Relaxed surfaces of Ba3Sn5 (Cmcm)

Miller indices refer to the conventional cell with roughly a = 10.9 Å, b = 8.9 Å, c = 11.1 Å. A slab's termination, or an adsorbate's site, needn't be the most stable one. Unless it was free, the lattice is the bulk crystal's, which may come from another functional.

A (111) slab (12 Ba and 20 Sn atoms), relaxed in PBEsol:
32
Lattice="7.0419 0 0 1.4142 13.0353 0 0 0 26.2971" pbc="T T F"
Ba 4.853 3.812 8.128
Ba 1.077 6.895 8.641
Sn 1.376 3.322 8.727
Sn 6.718 0.847 8.816
Sn 3.113 9.73 9.002
Ba 4.559 12.964 9.046
Sn 4.571 6.999 9.375
Sn 6.075 9.575 9.386
Sn 6.755 4.488 11.01
Sn 5.162 1.885 11.192
Sn 1.12 1.74 11.324
Ba 8.129 11.478 11.429
Sn 2.829 8.103 11.535
Sn 4.536 10.565 11.688
Ba 3.151 4.648 11.956
Ba 6.46 7.531 12.565
Ba 3.381 0.286 13.732
Ba 6.69 3.17 14.341
Sn 6.72 10.288 14.609
Sn 1.384 12.749 14.763
Ba 3.126 9.374 14.869
Sn 1.679 6.078 14.973
Sn 4.68 5.932 15.105
Sn 3.086 3.329 15.287
Sn 5.27 0.818 16.922
Sn 5.18 11.277 16.911
Ba 6.696 7.888 17.251
Sn 8.142 11.122 17.295
Sn 3.123 6.97 17.481
Sn 1.424 4.495 17.57
Ba 1.722 0.922 17.656
Ba 4.988 4.005 18.169

A (110) slab (12 Ba and 20 Sn atoms), relaxed in PBEsol:
32
Lattice="7.0419 0 0 0 11.0603 0 0 0 28.9512" pbc="T T F"
Sn 3.171 2.765 7.85
Sn 6.059 2.765 8.367
Ba 1.078 0.16 9.058
Ba 1.078 5.37 9.058
Sn 4.547 0.64 9.672
Sn 4.547 4.89 9.672
Ba 4.768 8.295 10.195
Sn 2.816 2.765 10.857
Sn 1.334 8.295 10.996
Ba 6.438 2.765 12.11
Sn 6.72 6.166 12.347
Sn 6.72 10.424 12.347
Ba 3.13 0.011 13.068
Ba 3.13 5.519 13.068
Sn 5.165 8.295 13.835
Sn 1.113 8.295 14.068
Sn 1.687 2.765 14.884
Sn 4.676 2.765 15.116
Ba 6.712 5.541 15.883
Ba 6.712 11.049 15.883
Sn 3.121 0.636 16.604
Sn 3.121 4.894 16.604
Ba 3.403 8.295 16.842
Sn 1.465 2.765 17.955
Sn 7.025 8.295 18.094
Ba 5.073 2.765 18.756
Sn 5.294 6.17 19.279
Sn 5.294 10.42 19.279
Ba 1.721 5.69 19.893
Ba 1.721 10.9 19.893
Sn 3.782 8.295 20.584
Sn 6.67 8.295 21.102

A (221) slab (24 Ba and 40 Sn atoms), relaxed in PBEsol:
64
Lattice="7.0419 0 0 1.4142 23.1714 0 0 0 30.0013" pbc="T T F"
Sn 3.201 1.464 7.862
Ba 2.542 21.785 8.266
Sn 6.086 1.297 8.36
Ba 6.277 18.678 8.542
Sn 6.007 22.05 9.006
Sn 2.798 18.384 9.258
Ba 1.101 3.608 9.766
Sn 1.086 16.014 9.975
Sn 4.575 2.978 10.217
Ba 4.563 15.213 10.396
Sn 2.844 0.592 10.735
Sn 3.101 12.089 11.137
Sn 8.179 20.095 11.159
Ba 1.045 9.266 11.48
Sn 6.063 12.047 11.554
Ba 4.764 6.115 11.691
Ba 6.462 0.24 11.952
Sn 6.578 17.615 12.007
Ba 4.566 20.491 12.071
Sn 4.544 9.552 12.172
Sn 2.531 17.517 12.17
Sn 1.329 5.875 12.457
Sn 6.726 3.437 13.126
Ba 1.082 14.366 13.095
Sn 4.528 13.559 13.545
Ba 3.133 2.59 13.652
Sn 2.814 11.145 13.996
Sn 6.709 7.507 14.381
Sn 3.103 22.601 14.604
Ba 8.127 19.661 14.749
Sn 6.093 22.522 14.824
Ba 4.804 16.727 14.868
Ba 6.451 10.842 15.133
Sn 5.163 5.047 15.177
Ba 3.128 7.908 15.252
Sn 1.111 4.968 15.397
Sn 4.546 20.062 15.62
Sn 1.399 16.424 16.005
Ba 6.708 1.807 16.349
Sn 6.728 14.01 16.456
Sn 3.115 0.961 16.875
Ba 3.132 13.203 16.906
Sn 2.884 21.694 17.544
Sn 1.682 10.052 17.831
Sn 6.712 18.017 17.829
Ba 6.69 7.078 17.93
Ba 3.379 4.158 18.049
Sn 4.678 9.954 17.994
Ba 6.491 21.454 18.311
Sn 5.192 15.522 18.447
Ba 3.169 18.303 18.521
Sn 3.076 7.474 18.842
Sn 1.112 15.48 18.864
Sn 6.997 3.805 19.267
Ba 6.693 12.356 19.605
Sn 5.266 1.42 19.785
Sn 3.127 11.555 20.026
Ba 1.698 0.789 20.236
Sn 1.416 9.185 20.743
Sn 5.248 5.519 20.996
Ba 4.978 8.891 21.46
Sn 3.755 3.101 21.642
Ba 1.672 5.784 21.735
Sn 6.64 2.933 22.139

A (100) slab (12 Ba and 20 Sn atoms), relaxed in PBEsol:
32
Lattice="8.9027 0 0 0 11.0603 0 0 0 25.7517" pbc="T T F"
Ba 0 0 8.113
Sn 2.462 2.765 8.056
Ba 0 5.53 8.113
Sn 6.441 8.295 8.056
Ba 5.64 2.765 10.109
Ba 3.262 8.295 10.109
Sn 2.717 0.679 10.162
Sn 0.339 2.765 10.199
Sn 2.717 4.851 10.162
Sn 6.185 6.209 10.162
Sn 8.564 8.295 10.199
Sn 6.185 10.382 10.162
Sn 2.47 2.765 12.345
Sn 6.433 8.295 12.345
Ba 0 0 12.467
Ba 0 5.53 12.467
Ba 4.451 0 13.285
Ba 4.451 5.53 13.285
Sn 6.921 2.765 13.407
Sn 1.982 8.295 13.407
Sn 7.169 0.679 15.589
Ba 1.189 2.765 15.643
Sn 4.79 2.765 15.553
Sn 7.169 4.851 15.589
Sn 1.734 6.209 15.589
Sn 4.113 8.295 15.553
Ba 7.714 8.295 15.643
Sn 1.734 10.382 15.589
Ba 4.451 0 17.639
Ba 4.451 5.53 17.639
Sn 6.913 2.765 17.696
Sn 1.99 8.295 17.696
